Relaxed structures: Pm-3m TmAu(110) on Fd-3m ZnCr2O4(110)

3 cells of TmAu(110) on 1 of ZnCr2O4(110), with [1-11] along [1-10]; the film is strained by −3.0% and −4.1% in the plane and +3.7% along its normal. The learned potential PET-MAD placed the film on the substrate, for up to three pairs of terminations. DFT then relaxed up to 6 Å on each side of the interface, with the rest of the substrate held and the rest of the film rigid, and the same atoms of each slab alone.

The interface (15 Au, 28 Cr, 56 O, 15 Tm and 14 Zn atoms), relaxed in r2SCAN+rVV10:
128
Lattice="5.899 0 0 0 8.2434 0 0 0 48" pbc="T T F"
O 0.013 5.864 7.158
O 0.001 2.295 7.56
Cr 0.004 4.18 7.592
Zn 0.002 7.149 8.577
O 1.529 0.111 8.892
O 4.374 0.111 8.89
O 1.392 3.936 8.932
O 4.508 3.94 8.927
Cr 1.342 1.935 8.967
Cr 4.558 1.937 8.963
Zn 2.95 4.939 9.182
O 2.952 1.991 10.073
Cr 2.953 8.187 10.156
O 5.898 2.176 10.334
Cr 0 4.127 10.421
O 0 6.064 10.459
O 2.95 6.27 10.477
Zn 2.949 3.043 11.79
O 1.359 4.211 11.831
O 4.539 4.211 11.83
Cr 1.462 6.216 11.814
Cr 4.438 6.215 11.814
O 1.643 8.156 11.798
O 4.256 8.156 11.798
Zn 0 0.934 11.866
O 0 6.109 13.141
O 2.95 6.256 13.141
Cr 2.95 0 13.282
Cr 0 4.122 13.282
O 2.95 1.987 13.422
O 0 2.135 13.422
O 1.615 0.074 14.756
O 4.284 0.074 14.756
Cr 1.475 2.061 14.756
Cr 4.424 2.061 14.756
O 1.334 4.048 14.756
O 4.565 4.048 14.756
Zn 2.95 5.152 14.756
Zn 0 7.213 14.756
O 2.95 1.987 16.091
O 0 2.135 16.091
Cr 2.95 0 16.231
Cr 0 4.122 16.231
O 0 6.109 16.372
O 2.95 6.256 16.372
Zn 0 1.03 17.706
Zn 2.95 3.091 17.706
O 1.334 4.196 17.706
O 4.565 4.196 17.706
Cr 1.475 6.183 17.706
Cr 4.424 6.183 17.706
O 1.615 8.17 17.706
O 4.284 8.17 17.706
O 0 6.109 19.04
O 2.95 6.256 19.04
Cr 2.95 0 19.181
Cr 0 4.122 19.181
O 2.95 1.987 19.321
O 0 2.135 19.321
O 1.615 0.074 20.655
O 4.284 0.074 20.655
Cr 1.475 2.061 20.655
Cr 4.424 2.061 20.655
O 1.334 4.048 20.655
O 4.565 4.048 20.655
Zn 2.95 5.152 20.655
Zn 0 7.213 20.655
O 2.95 1.987 21.99
O 0 2.135 21.99
Cr 2.95 0 22.13
Cr 0 4.122 22.13
O 0 6.109 22.271
O 2.95 6.256 22.271
Zn 0 0.998 23.588
Zn 2.951 3.084 23.598
O 1.346 4.201 23.587
O 4.555 4.2 23.574
Cr 1.466 6.189 23.609
Cr 4.429 6.189 23.61
O 1.625 8.169 23.605
O 4.271 8.169 23.607
O 2.942 6.265 24.93
Cr 5.891 4.102 25.021
O 5.895 6.105 24.963
Cr 2.946 8.239 25.094
O 2.929 1.979 25.235
O 5.893 2.118 25.183
O 4.514 3.989 26.4
Zn 2.914 5.058 26.428
Cr 4.415 2.032 26.513
Cr 1.455 2.056 26.535
O 1.28 4.042 26.517
O 4.292 0.045 26.569
O 1.603 0.067 26.557
Zn 0.004 7.073 26.799
O 5.872 2.169 27.828
Cr 5.77 4.354 27.883
O 3.17 5.715 28.238
Tm 2.928 7.776 28.169
Au 0.369 6.73 29.508
Tm 0.142 1.391 29.743
Au 3.094 1.833 29.95
Tm 2.524 4.691 29.889
Au 5.42 4.078 30.391
Tm 2.361 0.041 32.093
Tm 0.199 5.772 32.439
Tm 4.11 2.856 32.539
Au 1.201 2.837 32.577
Au 5.31 0.254 32.683
Au 3.131 5.58 32.699
Tm 0.231 1.544 35.055
Au 3.18 1.544 35.055
Tm 2.197 4.292 35.055
Au 5.146 4.292 35.055
Au 1.214 7.039 35.055
Tm 4.163 7.039 35.055
Tm 2.196 0.17 37.647
Tm 4.163 2.918 37.647
Tm 0.23 5.665 37.647
Au 5.147 0.171 37.999
Au 1.214 2.918 37.999
Au 3.18 5.666 37.999
Au 3.176 1.547 40.107
Au 5.143 4.295 40.107
Au 1.21 7.043 40.107
Tm 0.225 1.547 40.538
Tm 2.192 4.295 40.538
Tm 4.158 7.043 40.538

The slab of Fd-3m ZnCr2O4(110) alone (28 Cr, 56 O and 14 Zn atoms), relaxed in r2SCAN+rVV10:
98
Lattice="5.899 0 0 0 8.2434 0 0 0 34.56" pbc="T T F"
O 0.013 5.864 6.732
O 0.001 2.295 7.133
Cr 0.004 4.18 7.166
Zn 0.002 7.149 8.15
O 1.529 0.111 8.465
O 4.374 0.111 8.463
Cr 1.342 1.935 8.54
Cr 4.558 1.937 8.536
O 1.392 3.936 8.505
O 4.508 3.94 8.5
Zn 2.95 4.939 8.755
O 2.952 1.991 9.646
Cr 2.953 8.187 9.73
O 5.898 2.176 9.907
Cr 0 4.127 9.995
O 0 6.064 10.032
O 2.95 6.27 10.05
Zn 0 0.934 11.44
Zn 2.949 3.043 11.364
O 1.359 4.211 11.404
O 4.539 4.211 11.403
Cr 1.462 6.216 11.387
Cr 4.438 6.215 11.388
O 1.643 8.156 11.371
O 4.256 8.156 11.371
O 0 6.109 12.714
O 2.95 6.256 12.714
Cr 2.95 0 12.855
Cr 0 4.122 12.855
O 2.95 1.987 12.995
O 0 2.135 12.995
O 1.615 0.074 14.33
O 4.284 0.074 14.33
Cr 1.475 2.061 14.33
Cr 4.424 2.061 14.33
O 1.334 4.048 14.33
O 4.565 4.048 14.33
Zn 2.95 5.152 14.33
Zn 0 7.213 14.33
O 2.95 1.987 15.664
O 0 2.135 15.664
Cr 2.95 0 15.805
Cr 0 4.122 15.805
O 0 6.109 15.945
O 2.95 6.256 15.945
Zn 0 1.03 17.279
Zn 2.95 3.091 17.279
O 1.334 4.196 17.279
O 4.565 4.196 17.279
Cr 1.475 6.183 17.279
Cr 4.424 6.183 17.279
O 1.615 8.17 17.279
O 4.284 8.17 17.279
O 0 6.109 18.614
O 2.95 6.256 18.614
Cr 2.95 0 18.754
Cr 0 4.122 18.754
O 2.95 1.987 18.895
O 0 2.135 18.895
O 1.615 0.074 20.229
O 4.284 0.074 20.229
Cr 1.475 2.061 20.229
Cr 4.424 2.061 20.229
O 1.334 4.048 20.229
O 4.565 4.048 20.229
Zn 2.95 5.152 20.229
Zn 0 7.213 20.229
O 2.95 1.987 21.563
O 0 2.135 21.563
Cr 2.95 0 21.704
Cr 0 4.122 21.704
O 0 6.109 21.844
O 2.95 6.256 21.844
Zn 0 0.961 23.133
Zn 2.95 3.054 23.177
O 1.343 4.199 23.178
O 4.556 4.199 23.178
Cr 1.465 6.201 23.174
Cr 4.434 6.201 23.174
O 1.626 8.166 23.168
O 4.273 8.166 23.168
O 0 6.103 24.512
O 2.95 6.269 24.495
Cr 0 4.143 24.609
Cr 2.95 0.001 24.726
O 0 2.163 24.712
O 2.95 1.984 24.822
Zn 2.95 4.952 25.806
Cr 1.369 1.942 26.043
Cr 4.53 1.942 26.043
O 1.549 0.102 26.05
O 4.351 0.102 26.05
O 1.355 3.999 26.106
O 4.544 3.999 26.107
Zn 0.001 7.217 26.327
O 0 2.157 27.353
Cr 0.001 4.232 27.441
O 0.002 5.927 27.736

The strained slab of Pm-3m TmAu(110) alone (15 Au and 15 Tm atoms), relaxed in r2SCAN+rVV10:
30
Lattice="5.899 0 0 0 8.2434 0 0 0 24" pbc="T T F"
Tm 0.205 1.537 6.726
Tm 2.172 4.285 6.726
Tm 4.138 7.033 6.726
Au 3.155 1.537 7.102
Au 5.121 4.285 7.102
Au 1.188 7.032 7.102
Au 5.121 0.163 9.245
Au 1.188 2.91 9.245
Au 3.155 5.658 9.245
Tm 2.172 0.163 9.475
Tm 4.138 2.911 9.475
Tm 0.206 5.658 9.475
Tm 0.207 1.537 11.984
Au 3.156 1.537 11.984
Tm 2.173 4.285 11.984
Au 5.123 4.285 11.984
Au 1.19 7.032 11.984
Tm 4.139 7.032 11.984
Tm 2.172 0.163 14.576
Tm 4.139 2.911 14.576
Tm 0.206 5.659 14.576
Au 5.123 0.164 14.929
Au 1.19 2.911 14.929
Au 3.156 5.659 14.929
Au 3.152 1.54 17.036
Au 5.119 4.288 17.036
Au 1.186 7.036 17.036
Tm 0.202 1.54 17.467
Tm 2.168 4.288 17.467
Tm 4.134 7.036 17.467
